Relaxed structures: R-3m As(0001) on Pnma SrZnO2(001)

3 cells of As(0001) on 2 of SrZnO2(001), with [1-100] along [010]; the film is strained by +2.5% and +2.2% in the plane and −5.0% along its normal. The learned potential PET-MAD placed the film on the substrate, for up to three pairs of terminations. DFT then relaxed up to 6 Å on each side of the interface, with the rest of the substrate held and the rest of the film rigid, and the same atoms of each slab alone.

The interface (As24O32Sr16Zn16), relaxed in r2SCAN+rVV10:
88
Lattice="-6.6658 0 0 -3.3329 -5.7911 0 0 0 48" pbc="T T F"
O -4.166 -1.383 6.619
O -0.833 -1.383 6.619
Zn -5.832 -1.854 7.317
Zn -2.499 -1.854 7.317
Sr -7.499 -4.907 7.572
Sr -4.166 -4.907 7.572
O -5.834 -3.349 8.618
O -2.501 -3.349 8.618
O -5.834 -0.368 8.942
O -2.501 -0.368 8.942
Sr -7.499 -1.889 10.056
Sr -4.166 -1.889 10.056
Zn -9.165 -4.686 10.179
Zn -5.832 -4.686 10.179
O -7.498 -4.298 11.156
O -4.165 -4.298 11.156
O -5.833 -1.505 12.043
O -2.5 -1.505 12.043
Sr -5.833 -4.008 13.075
Sr -2.5 -4.008 13.075
Zn -4.166 -1.185 13.06
Zn -0.833 -1.185 13.06
O -7.499 -5.501 14.33
O -4.166 -5.501 14.33
O -7.499 -2.606 14.502
O -4.166 -2.606 14.502
Zn -7.499 -4.08 15.772
Zn -4.166 -4.08 15.772
Sr -5.833 -1.112 15.757
Sr -2.5 -1.112 15.757
O -9.165 -4.4 16.789
O -5.833 -4.4 16.789
O -4.166 -1.391 17.702
O -0.833 -1.391 17.702
Sr -7.499 -4.679 18.733
Sr -4.166 -4.679 18.733
Zn -5.833 -1.711 18.719
Zn -2.5 -1.711 18.719
O -5.833 -3.185 19.989
O -2.5 -3.185 19.989
O -5.833 -0.29 20.161
O -2.5 -0.29 20.161
Zn -9.165 -4.606 21.43
Zn -5.833 -4.606 21.43
Sr -7.499 -1.783 21.416
Sr -4.166 -1.783 21.416
O -7.499 -4.286 22.448
O -4.166 -4.286 22.448
O -2.505 -1.491 23.31
O -5.837 -1.503 23.362
Zn -4.153 -1.105 24.32
Zn -0.858 -1.105 24.319
Sr -5.837 -3.907 24.421
Sr -2.505 -3.928 24.387
O -7.501 -5.431 25.573
O -4.179 -5.429 25.57
O -7.585 -2.464 25.842
O -4.103 -2.463 25.844
Sr -5.848 -1.106 26.966
Sr -2.515 -0.828 26.972
Zn -7.587 -3.98 27.107
Zn -4.08 -3.978 27.108
O -5.833 -4.143 27.793
O -9.171 -4.626 27.921
As -4.495 -5.277 29.94
As -7.834 -3.232 29.937
As -4.49 -1.359 30.017
As -6.708 -5.205 31.189
As -3.375 -3.309 31.187
As -6.718 -1.363 31.293
As -8.949 -5.221 33.413
As -5.618 -3.28 33.412
As -2.275 -1.353 33.413
As -4.5 -5.223 34.659
As -7.833 -3.292 34.659
As -4.5 -1.362 34.659
As -6.718 -5.22 36.808
As -3.385 -3.289 36.808
As -6.718 -1.359 36.808
As -8.942 -5.223 38.053
As -5.609 -3.292 38.053
As -2.276 -1.362 38.053
As -4.499 -5.214 40.225
As -7.832 -3.284 40.225
As -4.499 -1.353 40.225
As -6.721 -5.215 41.483
As -3.388 -3.284 41.483
As -6.721 -1.354 41.483

The strained slab of R-3m As(0001) alone (As24), relaxed in r2SCAN+rVV10:
24
Lattice="-6.6658 0 0 -3.3329 -5.7911 0 0 0 25.6" pbc="T T F"
As -4.507 -5.211 7.042
As -7.839 -3.28 7.042
As -4.506 -1.349 7.043
As -6.729 -5.21 8.304
As -3.394 -3.28 8.302
As -6.729 -1.349 8.303
As -8.959 -5.214 10.488
As -5.626 -3.286 10.488
As -2.293 -1.354 10.487
As -4.518 -5.216 11.734
As -7.851 -3.285 11.734
As -4.518 -1.355 11.734
As -6.736 -5.213 13.883
As -3.403 -3.283 13.883
As -6.736 -1.352 13.883
As -8.96 -5.216 15.127
As -5.627 -3.285 15.127
As -2.294 -1.355 15.127
As -4.517 -5.207 17.3
As -7.85 -3.277 17.3
As -4.517 -1.346 17.3
As -6.739 -5.208 18.558
As -3.406 -3.278 18.558
As -6.739 -1.347 18.558
